Relaxed structures: R3m NiS(11-20) on Pmn21 TaIrTe4(001)

8 cells of NiS(11-20) on 3 of TaIrTe4(001), with [1-10-1] along [100]; the film is strained by +4.6% and +0.6% in the plane and −1.5% along its normal. The learned potential PET-MAD placed the film on the substrate, for up to three pairs of terminations. DFT then relaxed up to 6 Å on each side of the interface, with the rest of the substrate held and the rest of the film rigid, and the same atoms of each slab alone.

The interface (12 Ir, 72 Ni, 72 S, 12 Ta and 48 Te atoms), relaxed in r2SCAN+rVV10:
216
Lattice="-11.4514 0 0 -3.8171 -12.5387 0 0 0 40.32" pbc="T T F"
Te -13.358 -10.31 7.38
Te -9.541 -10.31 7.38
Te -5.724 -10.31 7.38
Te -9.545 -3.87 7.396
Te -5.728 -3.87 7.396
Te -1.911 -3.87 7.396
Te -11.449 -7.126 7.838
Te -7.632 -7.126 7.838
Te -3.815 -7.126 7.838
Te -11.451 -0.829 7.96
Te -7.634 -0.829 7.96
Te -3.817 -0.829 7.96
Ir -11.454 -3.202 9.217
Ir -7.636 -3.202 9.217
Ir -3.819 -3.202 9.217
Ta -11.449 -9.689 9.264
Ta -7.631 -9.689 9.264
Ta -3.814 -9.689 9.264
Ir -13.358 -12.13 9.365
Ir -9.541 -12.13 9.365
Ir -5.724 -12.13 9.365
Ta -9.537 -5.644 9.366
Ta -5.72 -5.644 9.366
Ta -1.903 -5.644 9.366
Te -9.546 -1.971 10.586
Te -5.728 -1.971 10.586
Te -1.911 -1.971 10.586
Te -13.358 -8.204 10.769
Te -9.541 -8.204 10.769
Te -5.724 -8.204 10.769
Te -11.449 -11.502 11.193
Te -7.632 -11.502 11.193
Te -3.815 -11.502 11.193
Te -11.447 -5.001 11.243
Te -7.63 -5.001 11.243
Te -3.812 -5.001 11.243
Te -11.457 -2.219 13.98
Te -7.63 -2.189 14.01
Te -3.844 -2.241 13.979
Te -3.844 -8.758 14.052
Te -11.437 -8.721 14.119
Te -7.672 -8.724 14.133
Te -1.875 -5.456 14.499
Te -5.79 -5.45 14.547
Te -5.741 -11.733 14.642
Te -9.578 -5.442 14.591
Te -13.351 -11.739 14.652
Te -9.568 -11.717 14.708
Ta -1.931 -2.886 15.846
Ir -13.381 -9.355 15.88
Ir -5.738 -9.369 15.918
Ta -3.796 -6.903 15.938
Ta -5.727 -2.874 15.9
Ta -9.553 -2.827 15.874
Ir -9.563 -9.342 15.984
Ir -3.821 -0.468 15.994
Ir -11.455 -0.44 15.988
Ta -11.469 -6.954 16.086
Ta -7.701 -6.947 16.087
Ir -7.656 -0.442 16.064
Te -11.497 -10.595 17.313
Te -7.632 -10.624 17.317
Te -3.822 -10.597 17.296
Te -7.661 -4.338 17.371
Te -3.805 -4.342 17.429
Te -11.434 -4.334 17.459
Te -5.68 -7.48 17.836
Te -1.917 -1.118 17.78
Te -13.449 -7.538 17.873
Te -9.597 -1.088 17.86
Te -5.708 -1.096 17.867
Te -9.602 -7.55 18.045
Ni -11.482 -4.3 20.192
S -7.721 -2.81 20.283
S -11.59 -12.176 20.43
S -12.405 -9.169 20.374
S -6.887 -9.07 20.393
Ni -11.014 -7.591 20.421
Ni -5.507 -7.481 20.421
S -12.55 -6.077 20.422
S -6.922 -5.813 20.447
S -1.556 -2.803 20.433
Ni -6.308 -1.265 20.351
S -5.929 -11.938 20.516
Ni -10.702 -10.303 20.881
Ni -6.018 -3.914 20.92
Ni -5.09 -10.016 21.021
Ni -1.137 -1.046 21.579
S -3.928 -7.896 21.825
S -4.76 -1.643 21.81
S -14.686 -10.856 21.932
S -4.219 -4.695 21.909
S -10.066 -4.594 21.871
S -10.47 -1.437 21.949
S -9.006 -10.945 22.03
S -9.537 -7.784 21.951
Ni -2.338 -5.936 22.232
Ni -2.863 -2.909 22.209
Ni -12.849 -12.219 22.252
Ni -7.169 -12.189 22.296
Ni -13.402 -9.025 22.341
Ni -8.152 -5.868 22.285
Ni -8.66 -2.784 22.285
Ni -7.703 -9.01 22.398
Ni -15.005 -12.509 23.535
S -11.98 -10.288 23.549
S -12.501 -7.186 23.5
S -6.777 -7.14 23.514
Ni -4.549 -6.368 23.47
Ni -10.304 -6.306 23.503
S -7.238 -4.032 23.503
Ni -10.759 -3.17 23.53
Ni -5.013 -3.204 23.493
S -7.693 -0.926 23.498
Ni -5.506 -0.166 23.474
S -6.265 -10.258 23.569
Ni -9.819 -9.461 23.578
Ni -4.099 -9.468 23.561
S -1.489 -4.057 23.56
S -1.97 -0.887 23.602
Ni -2.402 -5.901 24.731
Ni -2.856 -2.789 24.746
Ni -12.853 -12.176 24.751
Ni -7.189 -12.136 24.765
Ni -13.366 -9.03 24.779
Ni -7.651 -9 24.816
Ni -8.133 -5.896 24.757
Ni -8.588 -2.755 24.752
S -14.742 -10.817 25.118
S -9.021 -10.786 25.145
S -9.543 -7.662 25.101
S -3.777 -7.677 25.093
S -4.274 -4.554 25.082
S -9.983 -4.546 25.098
S -10.479 -1.414 25.088
S -4.71 -1.419 25.098
S -11.671 -12.363 26.62
S -5.945 -12.363 26.62
S -12.148 -9.229 26.62
S -6.422 -9.229 26.62
S -12.625 -6.094 26.62
S -6.9 -6.094 26.62
S -7.377 -2.959 26.62
S -1.651 -2.959 26.62
Ni -10.252 -10.599 26.956
Ni -4.526 -10.599 26.956
Ni -10.729 -7.465 26.956
Ni -5.003 -7.465 26.956
Ni -11.206 -4.33 26.956
Ni -5.48 -4.33 26.956
Ni -11.683 -1.195 26.956
Ni -5.957 -1.195 26.956
S -14.618 -11.895 28.189
S -8.893 -11.895 28.189
Ni -12.422 -10.95 28.186
Ni -6.696 -10.95 28.186
S -9.37 -8.76 28.189
S -3.644 -8.76 28.189
Ni -12.899 -7.815 28.186
Ni -7.173 -7.815 28.186
S -9.847 -5.626 28.189
S -4.121 -5.626 28.189
Ni -7.65 -4.68 28.186
Ni -1.925 -4.68 28.186
S -10.324 -2.491 28.189
S -4.598 -2.491 28.189
Ni -8.127 -1.545 28.186
Ni -2.402 -1.545 28.186
Ni -10.248 -10.549 29.402
Ni -4.522 -10.549 29.402
Ni -10.725 -7.415 29.402
Ni -5 -7.415 29.402
Ni -11.202 -4.28 29.402
Ni -5.477 -4.28 29.402
Ni -11.68 -1.145 29.402
Ni -5.954 -1.145 29.402
S -11.702 -12.455 29.723
S -5.977 -12.455 29.723
S -12.18 -9.321 29.723
S -6.454 -9.321 29.723
S -12.657 -6.186 29.723
S -6.931 -6.186 29.723
S -7.408 -3.051 29.723
S -1.683 -3.051 29.723
S -9.291 -10.418 31.408
S -3.565 -10.418 31.408
S -9.768 -7.283 31.408
S -4.042 -7.283 31.408
S -10.245 -4.149 31.408
S -4.519 -4.149 31.408
S -10.722 -1.014 31.408
S -4.996 -1.014 31.408
Ni -13.054 -9.607 31.703
Ni -7.328 -9.607 31.703
Ni -7.805 -6.473 31.703
Ni -2.079 -6.473 31.703
Ni -8.282 -3.338 31.703
Ni -2.557 -3.338 31.703
Ni -8.759 -0.203 31.703
Ni -3.034 -0.203 31.703
Ni -10.247 -12.197 32.22
Ni -4.521 -12.197 32.22
Ni -10.724 -9.063 32.22
Ni -4.998 -9.063 32.22
Ni -11.201 -5.928 32.22
Ni -5.476 -5.928 32.22
Ni -11.678 -2.793 32.22
Ni -5.953 -2.793 32.22
S -11.881 -10.914 32.988
S -6.156 -10.914 32.988
S -12.358 -7.78 32.988
S -6.633 -7.78 32.988
S -12.836 -4.645 32.988
S -7.11 -4.645 32.988
S -7.587 -1.51 32.988
S -1.861 -1.51 32.988

The strained slab of R3m NiS(11-20) alone (72 Ni and 72 S atoms), relaxed in r2SCAN+rVV10:
144
Lattice="-11.4514 0 0 -3.8171 -12.5387 0 0 0 25.92" pbc="T T F"
S -11.892 -12.079 6.638
S -6.167 -12.08 6.638
S -12.371 -8.946 6.638
S -6.643 -8.945 6.64
S -12.847 -5.811 6.638
S -7.125 -5.81 6.636
S -7.594 -2.677 6.641
S -1.871 -2.676 6.639
Ni -11.234 -10.381 7.755
Ni -5.511 -10.384 7.758
Ni -11.716 -7.249 7.757
Ni -5.989 -7.244 7.755
Ni -12.189 -4.114 7.756
Ni -6.464 -4.118 7.758
Ni -6.942 -0.977 7.757
Ni -1.215 -0.978 7.756
S -9.112 -10.896 8.233
S -3.388 -10.896 8.233
S -9.593 -7.762 8.234
S -3.868 -7.761 8.235
S -10.067 -4.626 8.234
S -4.34 -4.627 8.232
S -10.544 -1.491 8.234
S -4.82 -1.491 8.235
Ni -12.982 -12.219 8.545
Ni -7.257 -12.221 8.544
Ni -13.461 -9.085 8.545
Ni -7.734 -9.084 8.546
Ni -8.213 -5.952 8.543
Ni -2.486 -5.951 8.545
Ni -8.688 -2.816 8.546
Ni -2.963 -2.815 8.545
Ni -9.332 -12.537 9.842
Ni -9.81 -9.404 9.841
Ni -4.085 -9.404 9.842
Ni -10.287 -6.269 9.842
Ni -4.561 -6.268 9.842
Ni -10.764 -3.134 9.841
Ni -5.038 -3.135 9.841
Ni -11.241 0.001 9.841
S -11.993 -10.299 9.874
S -6.266 -10.299 9.876
S -12.47 -7.165 9.877
S -6.745 -7.165 9.874
S -7.22 -4.03 9.876
S -1.495 -4.029 9.875
S -7.698 -0.895 9.876
S -1.972 -0.895 9.875
Ni -12.876 -12.14 11.045
Ni -7.15 -12.14 11.045
Ni -13.353 -9.005 11.045
Ni -7.628 -9.005 11.045
Ni -8.105 -5.87 11.044
Ni -2.379 -5.87 11.045
Ni -8.582 -2.735 11.045
Ni -2.856 -2.735 11.045
S -9.045 -10.786 11.405
S -3.319 -10.786 11.405
S -9.521 -7.651 11.405
S -3.796 -7.651 11.405
S -9.999 -4.516 11.405
S -4.273 -4.516 11.405
S -10.476 -1.381 11.405
S -4.75 -1.381 11.405
S -11.678 -12.347 12.926
S -5.953 -12.347 12.926
S -12.155 -9.213 12.926
S -6.43 -9.213 12.926
S -12.633 -6.078 12.926
S -6.907 -6.078 12.926
S -7.384 -2.943 12.926
S -1.658 -2.943 12.926
Ni -10.259 -10.583 13.262
Ni -4.533 -10.583 13.262
Ni -10.736 -7.449 13.262
Ni -5.01 -7.449 13.262
Ni -11.213 -4.314 13.262
Ni -5.488 -4.314 13.262
Ni -11.691 -1.179 13.262
Ni -5.965 -1.179 13.262
S -14.626 -11.879 14.494
S -8.9 -11.879 14.494
Ni -12.429 -10.934 14.492
Ni -6.703 -10.934 14.492
S -9.377 -8.744 14.494
S -3.651 -8.744 14.494
Ni -12.906 -7.799 14.492
Ni -7.18 -7.799 14.492
S -9.854 -5.61 14.494
S -4.129 -5.61 14.494
Ni -7.658 -4.664 14.492
Ni -1.932 -4.664 14.492
S -10.331 -2.475 14.494
S -4.606 -2.475 14.494
Ni -8.135 -1.53 14.492
Ni -2.409 -1.53 14.492
Ni -10.255 -10.533 15.708
Ni -4.53 -10.533 15.708
Ni -10.733 -7.399 15.708
Ni -5.007 -7.399 15.708
Ni -11.21 -4.264 15.708
Ni -5.484 -4.264 15.708
Ni -11.687 -1.129 15.708
Ni -5.961 -1.129 15.708
S -11.71 -12.439 16.029
S -5.984 -12.439 16.029
S -12.187 -9.305 16.029
S -6.461 -9.305 16.029
S -12.664 -6.17 16.029
S -6.938 -6.17 16.029
S -7.415 -3.035 16.029
S -1.69 -3.035 16.029
S -9.298 -10.402 17.714
S -3.572 -10.402 17.714
S -9.775 -7.267 17.714
S -4.049 -7.267 17.714
S -10.252 -4.133 17.714
S -4.527 -4.133 17.714
S -10.729 -0.998 17.714
S -5.004 -0.998 17.714
Ni -13.061 -9.591 18.009
Ni -7.335 -9.591 18.009
Ni -7.812 -6.457 18.009
Ni -2.087 -6.457 18.009
Ni -8.29 -3.322 18.009
Ni -2.564 -3.322 18.009
Ni -8.767 -0.187 18.009
Ni -3.041 -0.187 18.009
Ni -10.254 -12.181 18.526
Ni -4.529 -12.181 18.526
Ni -10.731 -9.047 18.526
Ni -5.006 -9.047 18.526
Ni -11.209 -5.912 18.526
Ni -5.483 -5.912 18.526
Ni -11.686 -2.777 18.526
Ni -5.96 -2.777 18.526
S -11.889 -10.899 19.294
S -6.163 -10.899 19.294
S -12.366 -7.764 19.294
S -6.64 -7.764 19.294
S -12.843 -4.629 19.294
S -7.117 -4.629 19.294
S -7.594 -1.495 19.294
S -1.869 -1.495 19.294
